Relaxed structures: P6/mmm LaCu2(10-11) on F-43m GaAs(110)

4 cells of LaCu2(10-11) on 4 of GaAs(110), with [11-2-3] along [001]; the film is strained by +1.6% and −2.9% in the plane and +1.2% along its normal. The learned potential PET-MAD placed the film on the substrate, for up to three pairs of terminations. DFT then relaxed up to 6 Å on each side of the interface, with the rest of the substrate held and the rest of the film rigid, and the same atoms of each slab alone.

The interface (48 As, 40 Cu, 48 Ga and 20 La atoms), relaxed in r2SCAN+rVV10:
156
Lattice="0 5.6497 0 -15.9798 0 0 0 0 50.4" pbc="T T F"
As -11.993 1.229 7.621
As -7.998 1.229 7.621
As -4.003 1.229 7.621
As -0.008 1.229 7.621
Ga -13.99 2.421 8.29
Ga -9.995 2.421 8.29
Ga -6 2.421 8.29
Ga -2.005 2.421 8.29
Ga -11.986 0.015 9.774
Ga -7.991 0.015 9.774
Ga -3.996 0.015 9.774
Ga -0.001 0.015 9.774
As -13.985 4.246 9.874
As -9.99 4.246 9.874
As -5.995 4.246 9.874
As -2 4.246 9.874
As -11.986 1.387 11.84
As -7.991 1.387 11.84
As -3.996 1.387 11.84
As -0.001 1.387 11.84
Ga -13.982 2.811 11.872
Ga -9.988 2.811 11.872
Ga -5.992 2.811 11.872
Ga -1.998 2.811 11.872
Ga -11.985 0 13.853
Ga -7.99 0 13.853
Ga -3.995 0 13.853
Ga 0 0 13.853
As -13.982 4.237 13.853
As -9.987 4.237 13.853
As -5.992 4.237 13.853
As -1.998 4.237 13.853
As -11.985 1.412 15.851
As -7.99 1.412 15.851
As -3.995 1.412 15.851
As 0 1.412 15.851
Ga -13.982 2.825 15.851
Ga -9.987 2.825 15.851
Ga -5.992 2.825 15.851
Ga -1.998 2.825 15.851
Ga -11.985 0 17.848
Ga -7.99 0 17.848
Ga -3.995 0 17.848
Ga 0 0 17.848
As -13.982 4.237 17.848
As -9.987 4.237 17.848
As -5.992 4.237 17.848
As -1.998 4.237 17.848
As -11.985 1.412 19.846
As -7.99 1.412 19.846
As -3.995 1.412 19.846
As 0 1.412 19.846
Ga -13.982 2.825 19.846
Ga -9.987 2.825 19.846
Ga -5.992 2.825 19.846
Ga -1.998 2.825 19.846
Ga -11.985 0 21.843
Ga -7.99 0 21.843
Ga -3.995 0 21.843
Ga 0 0 21.843
As -13.982 4.237 21.843
As -9.987 4.237 21.843
As -5.992 4.237 21.843
As -1.998 4.237 21.843
As -11.985 1.412 23.841
As -7.99 1.412 23.841
As -3.995 1.412 23.841
As 0 1.412 23.841
Ga -13.982 2.825 23.841
Ga -9.987 2.825 23.841
Ga -5.992 2.825 23.841
Ga -1.998 2.825 23.841
Ga -0.013 0.012 25.843
As -14.008 4.241 25.813
As -1.996 4.235 25.829
As -5.988 4.253 25.815
Ga -11.988 5.582 25.769
Ga -7.993 0.009 25.861
Ga -3.979 0.002 25.856
As -9.967 4.222 25.869
As -12.009 1.416 27.666
Ga -5.971 2.77 27.74
As -0.006 1.435 27.838
Ga -2.015 2.846 27.832
Ga -13.994 2.854 27.807
As -7.991 1.392 27.914
As -3.977 1.37 27.899
Ga -10.023 2.807 27.876
Ga -12.005 0.388 29.819
As -5.938 4.088 29.783
As -14.001 4.184 29.866
As -2.033 4.193 29.877
Ga -15.845 0.225 29.957
Ga -7.664 0.139 30.06
Ga -3.975 0.126 30.082
As -10.562 3.687 30.118
Cu -9.778 0.01 31.218
Cu -13.545 2.038 31.275
La -8.082 2.827 31.466
Cu -1.649 0.574 31.586
Cu -5.814 0.327 31.776
Cu -11.17 1.933 31.792
La -4.095 2.849 31.815
La -0.202 3.32 32.062
Cu -15.203 0.598 32.364
La -12.409 4.769 32.385
Cu -7.988 0.032 32.827
Cu -3.6 0.036 32.831
Cu -10.281 0.659 33.75
Cu -6.449 1.755 33.842
Cu -2.617 3.658 34.269
Cu -14.597 4.935 34.373
La -1.408 0.643 34.74
La -13.318 1.998 34.698
La -9.403 3.424 34.777
La -5.568 4.677 34.782
Cu -4.223 1.837 34.939
Cu -8.238 0.581 35.162
Cu -0.301 3.404 35.203
Cu -12.153 4.892 35.255
Cu -3.587 0.381 36.942
Cu -15.572 1.794 36.942
Cu -11.577 3.206 36.942
Cu -7.582 4.618 36.942
La -10.426 0.333 37.399
La -6.431 1.746 37.399
La -2.437 3.158 37.399
La -14.421 4.571 37.399
Cu -1.288 0.284 37.855
Cu -13.272 1.696 37.855
Cu -9.277 3.109 37.855
Cu -5.282 4.521 37.855
Cu -12.63 0.114 39.684
Cu -8.635 1.526 39.684
Cu -4.64 2.938 39.684
Cu -0.645 4.351 39.684
La -3.461 0.042 39.993
La -15.446 1.455 39.993
La -11.451 2.867 39.993
La -7.456 4.28 39.993
Cu -10.336 0.016 40.637
Cu -6.341 1.428 40.637
Cu -2.346 2.841 40.637
Cu -14.331 4.253 40.637
Cu -1.603 1.041 42.223
Cu -13.588 2.454 42.223
Cu -9.593 3.866 42.223
Cu -5.598 5.279 42.223
La -8.46 0.965 42.742
La -4.465 2.378 42.742
La -0.47 3.79 42.742
La -12.455 5.203 42.742
Cu -15.254 0.863 42.86
Cu -11.259 2.275 42.86
Cu -7.265 3.687 42.86
Cu -3.27 5.1 42.86

The strained slab of P6/mmm LaCu2(10-11) alone (40 Cu and 20 La atoms), relaxed in r2SCAN+rVV10:
60
Lattice="0 5.6497 0 -15.9798 0 0 0 0 24" pbc="T T F"
Cu -1.587 0.972 6.427
Cu -13.573 2.382 6.428
Cu -9.58 3.804 6.437
Cu -5.584 5.216 6.433
La -8.392 0.879 6.642
La -4.396 2.291 6.646
La -0.401 3.698 6.648
La -12.388 5.11 6.646
Cu -15.248 0.824 7.093
Cu -11.253 2.237 7.092
Cu -7.259 3.655 7.096
Cu -3.264 5.065 7.095
Cu -10.536 0.564 8.763
Cu -6.542 1.979 8.765
Cu -2.548 3.395 8.769
Cu -14.532 4.806 8.769
La -1.424 0.561 9.35
La -13.408 1.973 9.349
La -9.413 3.382 9.353
La -5.419 4.797 9.352
Cu -8.244 0.505 9.735
Cu -4.25 1.919 9.737
Cu -0.256 3.333 9.739
Cu -12.239 4.744 9.737
Cu -3.594 0.324 11.555
Cu -15.579 1.736 11.555
Cu -11.584 3.148 11.555
Cu -7.589 4.561 11.555
La -10.433 0.276 12.011
La -6.438 1.688 12.011
La -2.443 3.101 12.011
La -14.428 4.513 12.011
Cu -1.294 0.226 12.467
Cu -13.279 1.639 12.467
Cu -9.284 3.051 12.467
Cu -5.289 4.464 12.467
Cu -12.637 0.056 14.296
Cu -8.642 1.468 14.296
Cu -4.647 2.881 14.296
Cu -0.652 4.293 14.296
La -15.453 1.397 14.605
La -11.458 2.81 14.605
La -7.463 4.222 14.605
La -3.468 5.635 14.605
Cu -6.348 1.371 15.249
Cu -2.353 2.783 15.249
Cu -14.338 4.196 15.249
Cu -10.343 5.608 15.249
Cu -1.609 0.984 16.835
Cu -13.594 2.396 16.835
Cu -9.599 3.809 16.835
Cu -5.604 5.221 16.835
La -8.467 0.908 17.355
La -4.472 2.32 17.355
La -0.477 3.733 17.355
La -12.462 5.145 17.355
Cu -15.261 0.805 17.473
Cu -11.266 2.217 17.473
Cu -7.271 3.63 17.473
Cu -3.276 5.042 17.473
